Relaxed surfaces of Ca3GaN (Pm-3m)

Miller indices refer to the conventional cell with roughly a = 4.8 Å. A slab's termination, or an adsorbate's site, needn't be the most stable one. Unless it was free, the lattice is the bulk crystal's, which may come from another functional.

A (111) slab (36 Ca, 12 Ga and 12 N atoms), relaxed in r2SCAN:
60
Lattice="6.8621 0 0 0 11.8854 0 0 0 31.8285" pbc="T T F"
Ca 1.731 1.192 8.873
Ca 5.131 1.192 8.873
Ga 0 4.287 8.883
Ca 1.654 7.275 8.936
Ca 5.208 7.275 8.936
Ca 3.431 4.121 9.094
Ga 3.431 10.019 9.068
Ca 0 10.241 9.388
N 3.431 2.08 10.126
N 0 0.66 10.287
N 0 8.097 10.267
Ca 0 5.895 11.62
Ga 3.431 5.993 11.587
Ca 1.672 2.919 11.714
Ca 5.19 2.919 11.714
Ca 3.431 11.841 11.655
Ca 1.745 8.832 11.878
Ca 5.117 8.832 11.878
Ga 0 0.061 12.054
N 0 3.956 13.038
N 3.431 9.962 13.104
Ga 3.431 1.954 14.349
Ca 1.729 5.018 14.416
Ca 5.133 5.018 14.416
Ga 0 7.896 14.502
Ca 1.733 10.989 14.543
Ca 5.13 10.989 14.543
Ca 0 2.066 14.643
Ca 3.431 7.996 14.653
N 3.431 5.92 15.867
N 0 0.022 15.961
Ca 3.431 3.877 17.186
Ca 0 9.832 17.175
Ca 1.699 6.84 17.285
Ca 5.164 6.84 17.285
Ga 3.431 9.932 17.326
Ca 1.702 0.925 17.413
Ca 5.16 0.925 17.413
Ga 0 3.989 17.479
N 0 7.866 18.724
N 3.431 1.987 18.791
Ga 3.431 5.882 19.774
Ca 1.686 8.996 19.95
Ca 5.176 8.996 19.95
Ca 1.759 3.023 20.115
Ca 5.103 3.023 20.115
Ca 3.431 0.048 20.208
Ca 0 5.987 20.173
Ga 0 11.836 20.242
N 3.431 5.283 21.542
N 3.431 9.731 21.562
N 0 3.862 21.702
Ca 3.431 7.587 22.441
Ca 0 1.822 22.735
Ga 0 7.809 22.761
Ga 3.431 1.656 22.945
Ca 1.777 10.553 22.893
Ca 5.085 10.553 22.893
Ca 1.7 4.75 22.956
Ca 5.162 4.75 22.956

A (111) slab (18 Ca, 6 Ga and 6 N atoms), relaxed in r2SCAN with the first 10 atoms held:
30
Lattice="6.8621 0 0 3.431 5.9427 0 0 0 30.4278" pbc="T T F"
N 3.431 1.981 13.113
Ca 1.716 0.99 14.514
Ca 5.147 0.99 14.514
Ca 3.431 3.962 14.514
Ga 6.862 3.962 14.514
N 0 0 15.914
Ga 3.431 1.981 17.315
Ca 6.862 1.981 17.315
Ca 5.147 4.952 17.315
Ca 8.578 4.952 17.315
Ga 3.431 1.981 8.992
Ca 6.862 2.001 8.975
Ca 5.164 4.942 8.975
Ca 8.56 4.942 8.975
N 0 0 10.128
N 6.862 3.962 10.269
Ca 3.431 0.007 11.744
Ca 1.721 2.968 11.744
Ca 5.141 2.968 11.744
Ga 0 0 11.986
N 6.862 3.962 18.733
Ca 5.164 2.982 20.072
Ca 8.56 2.982 20.072
Ca 6.862 5.922 20.072
Ga 0 0 20.268
N 3.431 1.981 21.673
Ca 1.753 1.012 22.825
Ca 5.109 1.012 22.825
Ca 3.431 3.919 22.825
Ga 6.862 3.962 22.773

A (100) slab (9 Ca, 3 Ga and 3 N atoms), relaxed in r2SCAN with the first 5 atoms held:
15
Lattice="4.8522 0 0 0 4.8522 0 0 0 27.1505" pbc="T T F"
Ga 0 0 12.362
Ca 2.426 2.426 12.362
Ca 2.426 0 14.788
Ca 0 2.426 14.788
N 2.426 2.426 14.788
Ca 2.426 2.426 7.571
Ga 0 0 7.85
N 2.426 2.426 9.869
Ca 2.426 0 9.987
Ca 0 2.426 9.987
Ca 2.426 2.426 17.218
Ga 0 0 17.364
N 2.426 2.426 19.575
Ca 2.426 0 19.655
Ca 0 2.426 19.655

A (211) slab (18 Ca, 6 Ga and 6 N atoms), relaxed in r2SCAN with the first 13 atoms held:
30
Lattice="6.8621 0 0 0 8.4043 0 0 0 26.9054" pbc="T T F"
N 0 1.401 11.472
Ga 0 5.603 11.472
Ca 3.431 5.603 11.472
Ca 1.716 0 12.462
Ca 5.147 0 12.462
Ca 0 2.801 13.453
Ga 3.431 2.801 13.453
N 3.431 7.004 13.453
Ca 1.716 5.603 14.443
Ca 5.147 5.603 14.443
Ga 0 0 15.434
Ca 3.431 0 15.434
N 0 4.202 15.434
Ca 1.774 5.428 8.604
Ca 5.088 5.428 8.604
N 3.431 4.292 9.558
Ga 3.431 8.184 9.626
Ca 0 0.009 9.66
N 0 4.551 9.829
Ca 1.724 2.854 10.478
Ca 5.138 2.854 10.478
Ca 1.735 2.782 16.292
Ca 5.127 2.782 16.292
Ga 3.431 5.691 17.35
Ca 0 5.349 17.411
N 3.431 1.427 17.541
Ca 1.787 0.056 18.329
Ca 5.076 0.056 18.329
Ga 0 2.509 18.972
Ca 3.431 3.095 19.151

A (221) slab (42 Ca, 14 Ga and 14 N atoms), relaxed in r2SCAN with the first 24 atoms held:
70
Lattice="10.8499 0 0 -4.3399 13.0198 0 0 0 26.3418" pbc="T T F"
Ca 7.595 2.532 11.554
Ga 6.51 5.787 11.554
Ca 5.425 9.042 11.554
Ga 4.34 12.297 11.554
Ca 5.425 0 12.362
N -1.085 3.255 12.362
Ca 4.34 3.255 12.362
Ca 3.255 6.51 12.362
N -3.255 9.765 12.362
Ca 2.17 9.765 12.362
Ga 2.17 0.723 13.171
Ca 1.085 3.978 13.171
Ga 0 7.233 13.171
Ca -1.085 10.488 13.171
Ca 9.765 1.447 13.98
N 3.255 4.702 13.98
Ca 8.68 4.702 13.98
Ca 7.595 7.957 13.98
N 1.085 11.212 13.98
Ca 6.51 11.212 13.98
Ga 6.51 2.17 14.788
Ca 5.425 5.425 14.788
Ga 4.34 8.68 14.788
Ca 3.255 11.935 14.788
Ca 0.976 2.541 7.921
Ca -1.118 9.007 7.933
Ca 8.327 5.836 7.972
Ca 5.683 12.716 8.358
Ga 6.695 8.503 8.502
Ga 8.64 2.621 8.579
N 1.042 0.641 9.118
N -1.086 7.092 9.111
Ca 6.524 0.32 9.225
Ca 5.495 3.513 9.219
Ca 3.425 10.003 9.197
Ca 4.347 6.727 9.275
Ca 3.184 0.897 9.975
Ca 1.052 7.475 10.006
Ga 0.316 10.82 10.037
Ga 2.38 4.277 10.079
N 5.112 11.305 10.139
N 5.449 1.742 10.637
N 3.273 8.237 10.626
Ca -3.317 11.368 10.565
Ca -1 4.96 10.7
Ca 0.051 1.735 10.915
Ca -2.161 8.163 10.916
Ca 1.045 9.267 15.29
Ca 3.215 2.842 15.444
Ca 2.218 6.066 15.581
N 5.44 12.536 15.748
Ca 0.098 12.602 15.669
N 7.616 6.139 15.771
N 6.541 0.787 16.149
Ca 1.245 0.212 16.348
Ga -0.199 3.503 16.373
Ca -1.018 6.838 16.391
Ga -2.098 9.946 16.403
Ca 8.69 1.023 17.056
Ca 5.538 10.699 17.068
N 3.159 1.265 17.161
Ca 7.623 4.356 17.17
Ca 6.365 7.444 17.206
Ga 3.312 8.602 17.154
N 1.394 7.811 17.266
Ga 4.534 4.707 17.767
Ca 5.226 1.636 17.923
Ca 0.278 9.405 18.444
Ca 2.018 2.679 18.46
Ca 2.313 6.465 18.875
